Relaxed point defects in Ga3S3As (Pc)

Each is one defect in a periodic cell, named by the atoms that it adds and removes. Nearby atoms may have rearranged, and its site needn't be the most stable one. Unless it was free, the lattice is the bulk crystal's, which may come from another functional.

One S vacancy (As8Ga24S23, charge +2), loosely relaxed in r2SCAN+rVV10:
55
Lattice="4.4818 -7.6101 6.1963 4.4818 7.6101 6.1963 -4.2009 0 12.3692" pbc="T T T"
S -0.049 -0.861 2.386
Ga 2.038 -0.92 3.061
S 2.356 -1.001 5.412
As 2.367 2.849 5.406
Ga 1.15 -2.844 6.152
Ga 1.73 0.842 6.477
S 4.517 -4.863 8.522
As 1.277 -2.839 8.544
S 4.491 -0.916 8.487
S 4.502 2.806 8.488
S 1.193 0.86 8.636
As 1.271 4.815 8.58
Ga 3.623 -2.822 9.168
Ga 0.125 2.83 9.248
Ga -0.081 -0.997 9.342
Ga 6.531 -0.94 9.345
Ga 6.672 2.741 9.26
Ga 3.615 4.816 9.288
S 3.552 -2.75 11.537
S 0.179 -0.905 11.645
S 3.429 0.903 11.595
As 0.223 2.806 11.646
S 3.468 4.825 11.616
S 6.775 -0.899 11.661
As 6.789 2.779 11.661
Ga -0.973 -2.766 12.33
Ga 5.7 -2.773 12.397
Ga -1.102 0.906 12.388
Ga 5.471 0.885 12.426
Ga 2.564 2.79 12.359
Ga 2.239 -4.219 12.572
S 2.35 -0.994 14.633
S 2.395 -4.834 14.73
As -0.872 -2.858 14.737
S -0.857 0.854 14.714
S 2.42 2.789 14.697
As -0.831 4.779 14.739
S 2.394 6.694 14.652
S 5.68 0.857 14.755
Ga -1.964 2.745 15.355
Ga 4.604 2.77 15.394
Ga 1.51 4.811 15.427
Ga 4.374 -0.912 15.517
Ga 1.427 -2.777 15.556
S 1.351 -6.689 17.723
S 1.344 0.961 17.743
S 4.631 -0.885 17.833
As 4.631 2.795 17.819
S 1.35 4.875 17.772
S 1.351 -2.798 17.856
Ga 0.442 -4.852 18.54
Ga 3.557 -2.8 18.53
Ga 0.52 2.856 18.534
Ga 3.348 0.861 18.662
S 3.607 0.857 20.951

One S vacancy (As8Ga24S23, charge -2), loosely relaxed in r2SCAN+rVV10:
55
Lattice="4.4818 -7.6101 6.1963 4.4818 7.6101 6.1963 -4.2009 0 12.3692" pbc="T T T"
Ga 2.011 -0.869 3.136
As 2.308 2.843 5.222
As 2.5 -4.807 5.52
S 2.252 -0.862 5.454
Ga 1.299 -2.824 6.21
Ga 1.042 1.021 6.193
S 1.162 0.868 8.543
S 4.435 6.647 8.519
As 1.479 -2.873 8.625
S 4.455 -0.953 8.636
S 4.555 2.786 8.55
As 1.289 4.758 8.599
Ga 5.779 -4.591 8.69
Ga 0.002 -1.022 9.318
Ga 6.547 -0.897 9.33
Ga 0.103 2.766 9.292
Ga 3.614 4.762 9.335
Ga 3.937 -3.017 9.461
S -3.053 0.914 11.316
S 3.446 -6.609 11.576
S 3.491 0.956 11.593
As 0.236 -4.777 11.656
S 0.174 -0.9 11.656
S 6.77 -0.883 11.679
As 0.226 2.814 11.698
S 3.57 4.783 11.668
S 3.474 -2.707 11.77
Ga -0.95 -2.791 12.337
Ga 2.584 -4.741 12.397
Ga 5.712 -2.84 12.373
Ga -1.15 0.882 12.422
Ga 5.55 0.955 12.409
Ga 2.57 2.799 12.397
S 2.437 6.479 14.627
S 2.408 -4.794 14.716
As -0.829 -2.763 14.745
S 2.411 -0.881 14.665
S 5.721 0.886 14.747
S -1.246 1.073 14.736
S 2.437 2.734 14.732
Ga 4.642 2.81 15.434
Ga 1.522 -2.75 15.453
Ga 4.454 -0.918 15.508
Ga 1.395 4.702 15.47
S 1.405 -2.786 17.73
S 4.67 -0.844 17.83
S 1.327 0.92 17.816
S 1.352 4.782 17.799
Ga 3.551 -2.736 18.532
Ga 3.377 0.946 18.617
Ga 0.344 2.779 18.559
Ga 0.705 -4.923 18.707
As 3.5 -2.882 20.932
S 3.625 0.907 20.933
Ga 2.547 2.811 21.679

One S vacancy (As8Ga24S23, charge -1, atomic moments summing to 0.6 μB), relaxed in r2SCAN+rVV10:
55
Lattice="4.4818 -7.6101 6.1963 4.4818 7.6101 6.1963 -4.2009 0 12.3692" pbc="T T T"
Ga 2.007 -0.865 3.139
As 2.263 2.846 5.256
As 2.458 -4.791 5.523
S 2.247 -0.857 5.457
Ga 1.257 -2.807 6.189
Ga 1 0.989 6.188
S 1.19 0.871 8.529
S 4.541 2.783 8.513
S 4.442 6.657 8.506
As 1.447 -2.881 8.601
S 4.499 -1.008 8.557
As 1.285 4.762 8.587
Ga 5.976 -4.633 8.882
Ga 0.021 -1 9.329
Ga 6.57 -0.906 9.332
Ga 0.113 2.764 9.272
Ga 3.615 4.768 9.31
Ga 3.866 -3.001 9.386
S 3.422 -6.631 11.556
S 3.492 0.941 11.58
S 3.541 4.788 11.647
As 0.217 -4.777 11.656
S 3.472 -2.752 11.702
S 0.172 -0.888 11.663
S 6.766 -0.882 11.67
As 0.232 2.822 11.677
Ga -0.948 -2.782 12.346
Ga 2.557 -4.773 12.396
Ga 5.687 -2.812 12.371
Ga -1.121 0.91 12.425
Ga 5.539 0.949 12.417
Ga 2.575 2.788 12.38
S 2.41 -4.818 14.724
S 2.405 -0.912 14.676
S 5.723 0.879 14.748
S -1.185 1.071 14.747
S 2.442 2.735 14.717
S 2.454 6.521 14.651
As -0.832 -2.76 14.754
Ga 4.636 2.79 15.436
Ga 1.515 -2.782 15.47
Ga 4.452 -0.922 15.511
Ga 1.447 4.717 15.469
S 1.367 -6.678 17.678
S 1.412 -2.782 17.778
S 4.672 -0.839 17.83
S 1.315 0.909 17.792
S 1.355 4.799 17.794
Ga 3.582 -2.735 18.539
Ga 0.367 2.786 18.507
Ga 3.363 0.941 18.611
Ga 0.637 -4.842 18.74
As 3.569 -2.863 20.937
S 3.615 0.912 20.931
Ga 2.533 2.815 21.663

One S vacancy (As8Ga24S23, charge -3, atomic moments summing to 0.6 μB), loosely relaxed in r2SCAN+rVV10:
55
Lattice="4.4818 -7.6101 6.1963 4.4818 7.6101 6.1963 -4.2009 0 12.3692" pbc="T T T"
S 0.013 -0.928 2.331
Ga 2.101 -0.894 3.103
As 2.298 2.83 5.163
S 2.261 -0.875 5.44
As 2.509 -4.824 5.543
Ga 1.289 -2.834 6.189
Ga 1.049 1.014 6.163
S 1.152 0.872 8.516
S 4.562 2.807 8.546
As 1.425 -2.821 8.597
As 1.312 4.773 8.564
S 4.429 -0.804 8.672
Ga 5.713 -4.698 8.866
Ga -0.064 -1.002 9.264
Ga 6.528 -0.906 9.306
Ga 0.128 2.784 9.281
Ga 6.738 2.776 9.337
Ga 3.642 4.794 9.304
Ga 3.91 -2.945 9.353
S -3.033 0.899 11.382
S 3.441 -6.595 11.575
As 0.245 -4.787 11.648
S 0.188 -0.924 11.593
S 3.461 0.962 11.62
S 3.563 4.799 11.64
S 6.752 -0.89 11.669
As 0.222 2.808 11.689
S 3.455 -2.678 11.766
Ga 5.681 -2.854 12.327
Ga -0.936 -2.797 12.326
Ga 2.595 -4.709 12.385
Ga -1.104 0.837 12.44
Ga 5.535 0.956 12.4
Ga 2.557 2.825 12.392
S 2.36 6.571 14.609
S 2.433 -4.785 14.715
As -0.812 -2.831 14.74
S 2.399 -0.882 14.727
S -0.972 0.907 14.708
S 5.699 0.899 14.746
S 2.432 2.798 14.725
Ga 4.639 2.841 15.425
Ga 1.518 -2.766 15.5
Ga 4.46 -0.928 15.515
Ga 1.36 4.77 15.456
S 1.389 -2.851 17.782
S 4.655 -0.871 17.842
S 1.34 0.954 17.802
S 1.363 4.792 17.795
Ga 3.534 -2.765 18.571
Ga 3.38 0.942 18.621
Ga 0.32 2.797 18.562
Ga 0.676 -4.995 18.854
S 3.631 0.891 20.932
As 3.466 -2.925 20.971

One As vacancy (As7Ga24S24, charge +3), loosely relaxed in r2SCAN+rVV10:
55
Lattice="4.4818 -7.6101 6.1963 4.4818 7.6101 6.1963 -4.2009 0 12.3692" pbc="T T T"
Ga 1.991 -0.904 3.149
As 2.352 -4.8 5.469
S 2.222 -0.845 5.495
Ga 1.18 -2.821 6.147
Ga 0.604 0.454 6.415
S 4.463 -0.919 8.436
S 4.51 -4.851 8.475
As 1.268 -2.872 8.549
S -2.034 -0.931 8.526
S 1.209 0.858 8.539
S 4.526 2.78 8.498
S 4.464 6.702 8.453
As 1.271 4.726 8.573
Ga 3.611 -2.802 9.182
Ga 6.458 -0.885 9.338
Ga 0.056 2.744 9.255
Ga 3.635 4.828 9.253
Ga -0.006 -0.989 9.408
S 3.519 -6.47 11.343
S 3.375 -2.807 11.525
S -3.104 0.878 11.572
S 3.48 0.937 11.559
S 3.488 4.812 11.584
S 0.263 -0.88 11.702
S 6.748 -0.88 11.668
As 0.234 2.816 11.658
Ga 2.484 -4.799 12.415
Ga -0.875 -2.741 12.388
Ga -1.058 0.897 12.396
Ga 2.576 2.793 12.352
Ga 5.271 -2.316 12.53
Ga 5.491 0.973 12.465
S 2.377 -4.857 14.715
S 2.437 -0.952 14.655
S 2.423 2.753 14.689
As -0.84 -2.794 14.791
S -0.856 0.879 14.786
S 5.726 0.859 14.778
As -0.804 4.84 14.816
Ga -1.974 2.802 14.966
Ga 1.582 4.767 15.434
Ga 1.514 -2.793 15.466
Ga 4.596 2.74 15.457
Ga 4.446 -0.926 15.566
S 1.392 -2.789 17.8
S 1.311 0.965 17.753
S 1.388 4.893 17.799
S 4.686 -0.887 17.881
As 4.659 2.811 17.866
Ga 0.496 -4.834 18.464
Ga 3.568 -2.789 18.547
Ga 3.388 0.876 18.627
Ga 0.96 2.876 18.696
S 3.599 0.853 20.948
Ga 2.538 2.767 21.642

One As vacancy (As7Ga24S24, charge -3), loosely relaxed in r2SCAN+rVV10:
55
Lattice="4.4818 -7.6101 6.1963 4.4818 7.6101 6.1963 -4.2009 0 12.3692" pbc="T T T"
Ga 2.039 -0.876 3.177
Ga 2.391 2.996 3.719
As 2.302 -4.776 5.469
S 2.283 -0.838 5.461
S -0.54 1.187 5.518
Ga 4.093 2.369 5.795
Ga 1.163 -2.712 6.116
Ga 1.581 1.523 6.426
S 4.506 2.756 8.38
As 1.28 4.728 8.36
As 1.257 -2.804 8.531
S -2.075 -0.883 8.468
S 4.477 -0.9 8.515
S 4.48 6.648 8.505
S 4.648 -4.725 8.622
S 1.28 0.889 8.76
Ga 6.624 2.797 9.228
Ga 3.591 4.72 9.159
Ga 3.596 -2.794 9.285
Ga -0.045 -0.888 9.337
Ga 6.539 -0.894 9.342
Ga 0.142 2.798 9.275
S 3.461 4.81 11.529
As 0.254 -4.828 11.64
S 3.385 -2.693 11.607
S 6.7 -0.954 11.645
S 3.43 0.927 11.621
S 0.032 -0.921 11.677
As 0.192 2.813 11.684
Ga 5.695 -3.234 11.989
Ga 2.64 -4.748 12.349
Ga -1.044 -2.866 12.327
Ga 2.552 2.824 12.342
Ga 5.502 0.876 12.399
Ga -1.168 0.922 12.519
S 2.426 -4.82 14.697
As -0.87 -2.818 14.735
S 2.386 -0.971 14.663
S 5.688 0.872 14.734
S 2.429 2.851 14.669
S -0.973 0.935 14.799
Ga 4.464 -1.01 15.444
Ga 4.603 2.787 15.42
Ga 1.471 -2.828 15.454
Ga 1.477 4.88 15.464
S 1.361 0.712 17.703
S 1.286 4.569 17.736
S 1.292 -6.645 17.816
S 1.371 -2.819 17.793
S 4.665 -0.902 17.791
Ga 3.548 -2.777 18.554
Ga 3.356 0.901 18.576
Ga 0.432 -4.788 18.679
As 3.655 -2.771 20.941
S 3.577 0.922 20.906

One As vacancy (As7Ga24S24, charge +1), relaxed in r2SCAN+rVV10:
55
Lattice="4.4818 -7.6101 6.1963 4.4818 7.6101 6.1963 -4.2009 0 12.3692" pbc="T T T"
Ga 1.984 -0.839 3.172
Ga 2.061 3.04 3.462
As 2.35 -4.866 5.487
S 2.206 -0.886 5.516
Ga 1.159 -2.877 6.157
Ga 0.613 0.449 6.419
As 1.329 4.65 8.271
S 4.481 -0.871 8.47
S 4.545 2.763 8.503
S 4.452 6.691 8.481
S 4.488 -4.721 8.578
As 1.228 -2.824 8.575
S -2.1 -0.88 8.554
S 1.19 0.824 8.552
Ga 0.119 2.787 9.221
Ga 3.572 4.804 9.221
Ga 3.556 -2.718 9.269
Ga 6.543 -0.885 9.282
Ga -0.086 -0.961 9.452
S 3.483 -6.489 11.392
S 3.443 0.932 11.528
As 0.22 -4.759 11.633
S 3.538 -2.757 11.608
S 6.768 -0.979 11.585
As 0.24 2.824 11.637
S 3.476 4.804 11.567
S -3.111 0.952 11.684
S 0.172 -0.829 11.759
Ga 5.835 -3.156 11.898
Ga 2.572 2.793 12.348
Ga 2.542 -4.693 12.383
Ga -0.905 -2.736 12.387
Ga 5.483 0.801 12.374
Ga -1.106 1.021 12.598
S 2.405 -4.828 14.697
S 2.372 -0.933 14.683
S 5.704 0.834 14.698
S 2.425 2.797 14.68
As -0.839 4.807 14.734
As -0.857 -2.76 14.794
S -1.02 1.059 14.988
Ga 4.471 -1.025 15.354
Ga 4.608 2.738 15.416
Ga 1.489 4.808 15.407
Ga 1.495 -2.801 15.473
S 4.684 -0.91 17.73
S 1.356 0.982 17.708
S 1.376 -2.775 17.804
S 1.357 4.874 17.794
Ga 3.568 -2.786 18.517
Ga 3.452 0.884 18.548
Ga 0.485 -4.776 18.625
Ga 0.934 2.856 18.694
S 3.631 0.897 20.875
Ga 2.56 2.782 21.649

One As vacancy (As7Ga24S24, charge -1), loosely relaxed in r2SCAN+rVV10:
55
Lattice="4.4818 -7.6101 6.1963 4.4818 7.6101 6.1963 -4.2009 0 12.3692" pbc="T T T"
Ga 2.026 -0.855 3.216
Ga 1.906 3.116 3.461
S -0.273 1.351 5.445
As 2.293 -4.773 5.467
S 2.384 -0.955 5.49
Ga 1.112 -2.745 6.136
Ga 4.257 2.286 6.327
Ga 1.798 1.191 6.436
As 1.341 4.643 8.223
S 4.487 -0.844 8.444
S 4.373 -4.672 8.523
As 1.157 -2.788 8.548
S 4.484 6.653 8.529
S 4.532 2.705 8.633
S 1.282 0.813 8.741
Ga 3.48 -2.654 9.233
Ga 0.184 2.755 9.229
Ga 3.586 4.746 9.206
Ga 6.561 -0.856 9.253
Ga -0.163 -0.907 9.372
As 0.319 -4.817 11.631
S 3.463 -2.637 11.565
S 6.78 -0.909 11.56
S 3.434 0.912 11.637
S 3.419 4.834 11.563
S -0.043 -0.907 11.727
As 0.229 2.802 11.655
Ga 5.77 -3.064 11.816
Ga 2.743 -4.706 12.337
Ga -1.079 -2.898 12.341
Ga 5.512 0.868 12.383
Ga 2.565 2.808 12.377
Ga -1.183 1.006 12.586
S 2.397 -0.974 14.617
S 2.47 -4.839 14.659
As -0.851 -2.777 14.738
S 5.734 0.837 14.71
S 2.418 2.782 14.704
S 2.25 6.67 14.8
S -1.122 1.121 14.987
Ga 4.486 -1.037 15.335
Ga 1.504 -2.835 15.414
Ga 4.608 2.737 15.421
Ga 1.406 4.744 15.55
S 1.397 -2.787 17.749
S 4.695 -0.921 17.699
S 1.373 0.763 17.723
S 1.189 4.457 17.848
S 1.29 -6.622 17.871
Ga 3.58 -2.786 18.499
Ga 3.424 0.899 18.524
Ga 0.414 -4.722 18.587
As 3.602 -2.81 20.905
S 3.636 0.928 20.863
Ga 2.526 2.806 21.621

One As vacancy (As7Ga24S24, charge -2, atomic moments summing to 0.6 μB), loosely relaxed in r2SCAN+rVV10:
55
Lattice="4.4818 -7.6101 6.1963 4.4818 7.6101 6.1963 -4.2009 0 12.3692" pbc="T T T"
Ga 2.065 -0.882 3.148
Ga 1.996 2.938 3.667
S 2.365 -0.918 5.447
S -0.319 1.376 5.434
As 2.308 -4.756 5.472
Ga 1.132 -2.726 6.113
Ga 4.217 2.325 6.276
Ga 1.789 1.268 6.354
As 1.306 4.701 8.3
As 1.199 -2.793 8.519
S 4.489 -0.855 8.471
S 4.49 6.655 8.522
S 4.443 -4.694 8.556
S 4.527 2.731 8.606
S 1.27 0.837 8.686
Ga 0.186 2.774 9.236
Ga 3.573 4.763 9.212
Ga 3.527 -2.696 9.252
Ga -0.135 -0.918 9.312
Ga 6.561 -0.904 9.286
As 0.312 -4.833 11.627
S 3.406 -2.595 11.581
S 6.762 -0.856 11.594
S 3.428 0.94 11.632
S 3.427 4.848 11.566
S -0.022 -0.954 11.652
As 0.212 2.792 11.653
Ga 5.752 -3.033 11.907
Ga 2.729 -4.662 12.346
Ga -1.068 -2.915 12.311
Ga 5.503 0.907 12.388
Ga 2.545 2.828 12.37
Ga -1.169 0.927 12.524
S 2.468 -4.82 14.667
As -0.847 -2.821 14.713
S 2.388 -0.957 14.656
S 5.706 0.855 14.719
S 2.421 2.808 14.696
S -1.017 0.981 14.826
As -0.91 4.727 14.765
S 2.272 6.673 14.751
Ga 1.496 -2.828 15.432
Ga 4.471 -1.021 15.408
Ga 4.609 2.765 15.415
Ga 1.388 4.775 15.524
S 1.356 0.79 17.718
S 1.293 -6.615 17.815
S 1.392 -2.795 17.766
S 4.667 -0.915 17.765
S 1.193 4.482 17.829
Ga 3.397 0.902 18.547
Ga 0.434 -4.743 18.63
Ga 3.568 -2.804 18.556
S 3.614 0.904 20.873
Ga 2.517 2.786 21.628

One As vacancy (As7Ga24S24, charge -4, atomic moments summing to 0.6 μB), loosely relaxed in r2SCAN+rVV10:
55
Lattice="4.4818 -7.6101 6.1963 4.4818 7.6101 6.1963 -4.2009 0 12.3692" pbc="T T T"
Ga 2.068 -0.902 3.146
Ga 2.333 2.871 3.845
As 2.315 -4.78 5.45
S 2.267 -0.869 5.433
S -0.753 1.06 5.512
Ga 4.072 2.527 5.871
Ga 1.173 -2.732 6.111
Ga 1.452 1.502 6.219
S -2.07 -0.887 8.44
S 4.508 2.768 8.418
As 1.29 4.743 8.375
As 1.262 -2.798 8.528
S 4.481 -0.924 8.532
S 4.489 6.647 8.512
S 4.613 -4.758 8.59
S 1.257 0.898 8.661
Ga 6.633 2.785 9.22
Ga 3.591 4.728 9.183
Ga 3.603 -2.826 9.29
Ga -0.035 -0.865 9.309
Ga 6.553 -0.934 9.345
Ga 0.165 2.797 9.256
S 3.465 4.803 11.549
As 0.234 -4.812 11.637
S 3.401 -2.741 11.609
S 0.108 -0.888 11.642
S 6.706 -0.927 11.648
S 3.425 0.934 11.632
As 0.198 2.828 11.67
Ga 5.773 -3.26 12.015
Ga 2.605 -4.776 12.334
Ga -0.983 -2.813 12.306
Ga 5.506 0.887 12.389
Ga 2.541 2.825 12.361
Ga -1.136 0.92 12.505
S 2.439 -4.797 14.7
As -0.844 -2.84 14.722
S 2.399 -0.952 14.696
S 5.684 0.885 14.726
S 2.426 2.862 14.687
S -0.924 0.886 14.766
As -0.849 4.756 14.794
Ga 4.604 2.8 15.421
Ga 1.486 -2.817 15.47
Ga 4.482 -1.005 15.47
Ga 1.465 4.906 15.484
S 1.316 0.794 17.747
S 1.319 -6.64 17.801
S 1.383 -2.816 17.805
S 4.647 -0.881 17.815
S 1.37 4.705 17.755
Ga 3.56 -2.769 18.598
Ga 3.32 0.925 18.575
Ga 0.433 -4.794 18.675
S 3.575 0.9 20.902

One Ga vacancy (As8Ga23S24, charge -3), loosely relaxed in r2SCAN+rVV10:
55
Lattice="4.4818 -7.6101 6.1963 4.4818 7.6101 6.1963 -4.2009 0 12.3692" pbc="T T T"
Ga 2.089 -0.869 3.088
As 2.348 2.823 5.081
S 2.248 -0.887 5.434
As 2.329 -4.798 5.461
S -1.037 0.914 5.494
Ga 1.178 -2.78 6.138
Ga 1.093 1.053 6.167
As 1.279 -2.788 8.549
S 1.211 0.895 8.55
S 4.519 2.788 8.506
As 1.284 4.771 8.532
S 4.482 6.673 8.517
S 4.568 -4.78 8.577
S 4.49 -0.885 8.581
Ga 3.661 -2.849 9.222
Ga 6.598 -1.035 9.288
Ga -0.081 -0.906 9.297
Ga 0.132 2.782 9.282
Ga 3.613 4.793 9.265
As 0.242 -4.789 11.64
S 3.508 -2.802 11.6
S 0.132 -0.881 11.613
S 3.422 0.933 11.615
S 3.471 4.799 11.6
S 6.743 -0.89 11.658
As 0.194 2.817 11.688
Ga 5.744 -2.899 12.289
Ga -0.928 -2.787 12.327
Ga 2.586 -4.784 12.362
Ga 5.488 0.908 12.406
Ga 2.523 2.803 12.389
Ga -1.13 0.908 12.557
S 2.433 -4.782 14.71
As -0.839 -2.852 14.742
S 2.379 -0.931 14.711
S 5.679 0.884 14.741
S 2.431 2.853 14.711
S 2.358 6.724 14.666
S -0.848 0.828 14.763
As -0.959 4.535 14.873
Ga 4.609 2.814 15.423
Ga 1.365 4.885 15.426
Ga 1.485 -2.796 15.513
Ga 4.435 -0.945 15.512
S 1.348 -6.618 17.792
S 1.384 -2.805 17.831
S 4.642 -0.881 17.837
S 1.343 0.942 17.797
S 1.389 4.805 17.792
Ga 0.328 2.809 18.504
Ga 3.383 0.929 18.609
Ga 0.446 -4.802 18.712
Ga 3.559 -2.77 18.685
S 3.611 0.86 20.922
Ga 2.501 2.748 21.616

One Ga vacancy (As8Ga23S24, charge -2, atomic moments summing to 0.6 μB), loosely relaxed in r2SCAN+rVV10:
55
Lattice="4.4818 -7.6101 6.1963 4.4818 7.6101 6.1963 -4.2009 0 12.3692" pbc="T T T"
Ga 2.098 -0.863 3.066
As 2.408 2.914 5.071
S 2.265 -0.875 5.414
As 2.319 -4.8 5.48
Ga 1.178 -2.766 6.13
Ga 1.084 1.047 6.068
As 1.276 -2.815 8.54
S 1.184 0.894 8.462
S 4.524 2.79 8.519
As 1.293 4.762 8.536
S 4.489 6.678 8.507
S 4.785 -4.631 8.553
S 4.435 -0.839 8.591
Ga 3.64 -2.822 9.238
Ga -0.092 -0.924 9.262
Ga 0.134 2.773 9.262
Ga 3.622 4.801 9.274
Ga 6.501 -0.963 9.358
S 3.449 -6.663 11.592
S 3.491 -2.778 11.61
S 0.143 -0.889 11.577
S 3.412 0.94 11.627
S 3.469 4.815 11.608
As 0.237 -4.814 11.656
S 6.74 -0.86 11.686
As 0.19 2.782 11.676
Ga 5.722 -2.856 12.299
Ga -0.897 -2.79 12.333
Ga 2.584 -4.778 12.356
Ga 5.463 0.92 12.441
Ga 2.52 2.816 12.391
Ga -1.134 0.876 12.531
S 2.327 6.655 14.647
S 2.435 -4.803 14.699
As -0.83 -2.858 14.746
S 2.397 -0.937 14.723
S -0.828 0.827 14.735
S 2.416 2.813 14.722
S 5.68 0.87 14.771
As -0.98 4.614 14.933
Ga 4.599 2.794 15.443
Ga 1.496 -2.808 15.492
Ga 4.44 -0.97 15.55
Ga 1.411 4.811 15.499
S 1.339 -6.642 17.775
S 1.346 -2.81 17.811
S 1.342 0.943 17.794
S 1.404 4.829 17.833
S 4.607 -0.941 17.898
Ga 0.379 2.821 18.527
Ga 3.372 0.899 18.63
Ga 0.441 -4.82 18.679
Ga 3.49 -2.86 18.664
S 3.608 0.827 20.947
Ga 2.511 2.742 21.628

One interstitial S atom (As8Ga24S25, charge -2), loosely relaxed in r2SCAN+rVV10:
57
Lattice="4.4818 -7.6101 6.1963 4.4818 7.6101 6.1963 -4.2009 0 12.3692" pbc="T T T"
S 0.238 -0.858 1.823
Ga 2.153 2.824 3.023
Ga 2.068 -0.869 3.067
S 2.32 -0.812 5.386
As 2.31 2.839 5.426
As 2.288 -4.73 5.454
S -1.052 0.877 5.466
Ga 1.07 -2.697 5.972
Ga 1.023 0.932 6.22
As 1.058 -2.828 8.446
S 4.545 2.789 8.393
S 1.251 0.85 8.545
As 1.356 4.81 8.483
S 4.429 -4.768 8.552
S 4.337 -0.896 8.557
Ga 3.811 4.929 8.868
S -2.296 -0.5 9.176
Ga 3.395 -2.783 9.259
Ga -0.161 -0.878 9.339
Ga 6.42 -0.928 9.291
Ga 0.256 2.794 9.267
S 3.664 5.073 11.033
S 3.39 -2.819 11.607
S 6.659 -0.856 11.617
As 0.24 -4.817 11.672
S 0.168 -0.881 11.704
S 3.419 1.126 11.662
As 0.213 2.746 11.675
Ga -0.913 -2.802 12.348
Ga 5.581 -2.772 12.301
Ga -1.22 0.914 12.31
Ga 2.558 -4.846 12.419
Ga 5.462 0.982 12.458
Ga 2.37 2.659 12.916
S 2.507 4.835 13.378
S 2.436 -1.025 14.638
S 2.519 -4.816 14.746
S -0.925 0.953 14.651
As -0.796 -2.826 14.76
S 5.751 0.873 14.764
S 2.304 2.192 15.18
Ga 4.474 2.704 15.448
Ga 1.554 4.834 15.381
Ga 1.544 -2.846 15.495
Ga 4.475 -0.944 15.491
S 1.197 -6.521 17.741
S 1.413 4.697 17.737
S 1.402 -2.729 17.822
S 4.656 -0.882 17.814
S 1.258 0.72 17.935
Ga 0.482 2.713 18.459
Ga 0.391 -4.682 18.606
Ga 3.612 -2.815 18.55
Ga 3.361 0.893 18.584
S 3.544 0.858 20.923
As 3.613 -2.788 20.962
Ga 2.49 2.782 21.608

One interstitial S atom (As8Ga24S25, charge -1, atomic moments summing to 0.7 μB), relaxed in r2SCAN+rVV10:
57
Lattice="4.4818 -7.6101 6.1963 4.4818 7.6101 6.1963 -4.2009 0 12.3692" pbc="T T T"
S 0.164 -0.91 1.925
Ga 2.171 2.815 3.033
Ga 2.048 -0.884 3.095
S 2.388 -0.771 5.406
As 2.318 2.852 5.441
As 2.266 -4.738 5.461
Ga 1.191 -2.66 6.04
Ga 1.026 0.949 6.219
As 1.134 -2.819 8.486
S 4.414 -0.912 8.532
S 1.244 0.856 8.547
S 4.524 2.78 8.464
As 1.302 4.788 8.523
S 4.448 -4.77 8.551
S -2.258 -0.642 9.036
Ga 3.711 4.872 8.967
Ga 3.47 -2.771 9.291
Ga 6.485 -0.929 9.306
Ga 0.19 2.766 9.262
Ga -0.11 -0.892 9.355
S 3.756 5.41 11.15
S 3.436 -6.651 11.645
S 3.411 -2.757 11.631
S 6.694 -0.856 11.637
S 3.414 1.005 11.597
As 0.238 -4.802 11.666
S 0.141 -0.885 11.705
As 0.128 2.703 11.665
Ga -0.953 -2.806 12.336
Ga 5.606 -2.764 12.32
Ga -1.283 0.87 12.325
Ga 2.56 -4.779 12.416
Ga 5.451 0.956 12.446
Ga 2.309 2.502 12.787
S 2.617 4.685 13.095
S 2.466 -4.804 14.741
S 2.41 -0.968 14.684
S -0.949 0.926 14.653
As -0.839 4.799 14.74
As -0.822 -2.818 14.75
S 5.715 0.878 14.756
S 2.277 2.367 15.121
Ga 1.575 4.766 15.297
Ga 4.512 2.734 15.45
Ga 1.507 -2.818 15.494
Ga 4.455 -0.938 15.519
S 1.146 -6.596 17.741
S 1.387 4.729 17.725
S 1.372 -2.752 17.82
S 4.646 -0.895 17.836
S 1.281 0.786 17.927
Ga 3.575 -2.826 18.536
Ga 0.477 2.762 18.501
Ga 0.382 -4.724 18.596
Ga 3.375 0.908 18.605
S 3.574 0.874 20.937
Ga 2.497 2.788 21.617

One interstitial As atom (As9Ga24S24, charge +1), loosely relaxed in r2SCAN+rVV10:
57
Lattice="4.4818 -7.6101 6.1963 4.4818 7.6101 6.1963 -4.2009 0 12.3692" pbc="T T T"
Ga 1.951 -0.884 3.148
S 2.257 -0.855 5.441
S -1.018 0.897 5.385
As 2.308 2.855 5.422
Ga 1.133 -2.737 6.126
Ga 1.011 0.955 6.232
S 4.384 2.751 8.449
S 4.521 -4.772 8.452
As 1.294 -2.685 8.515
S -2.107 -0.825 8.468
S 4.484 -0.833 8.473
S 4.417 6.707 8.471
S 1.241 0.974 8.56
Ga 3.641 -2.754 9.154
Ga 6.534 2.769 9.196
Ga 0.059 2.854 9.206
Ga 3.508 4.81 9.165
Ga 6.517 -0.872 9.307
Ga -0.058 -0.817 9.298
S 3.522 -2.876 11.449
S 3.455 4.769 11.531
S 0.137 -0.829 11.631
S 6.746 -0.84 11.638
As 0.18 2.832 11.633
As 6.734 2.856 11.602
As 0.238 -4.741 11.662
Ga -0.917 -2.746 12.348
Ga 5.645 -2.749 12.305
S 3.334 0.756 12.296
Ga 2.564 -4.849 12.373
Ga -1.176 0.933 12.39
Ga 2.465 2.921 12.456
Ga 5.64 0.958 12.594
S 2.494 -2.052 14.092
As 2.429 0.178 14.437
S 2.371 -5.122 14.716
As 5.641 -2.693 14.717
S -0.971 0.894 14.708
As -0.994 -2.836 14.755
S 6.033 1.085 14.85
S 2.521 3.031 14.764
Ga -1.996 2.837 15.391
Ga 1.265 -3.204 15.505
Ga 4.529 -0.605 15.495
Ga 4.748 2.915 15.458
Ga 1.472 4.981 15.53
S 1.28 -6.681 17.715
S 1.344 0.948 17.686
S 1.331 -2.808 17.764
S 4.608 -0.829 17.811
S 1.358 4.865 17.841
Ga 0.403 -4.823 18.518
Ga 3.537 -2.749 18.494
Ga 0.429 2.815 18.477
Ga 3.366 0.976 18.586
As 3.649 -2.765 20.912
S 3.554 0.941 20.904
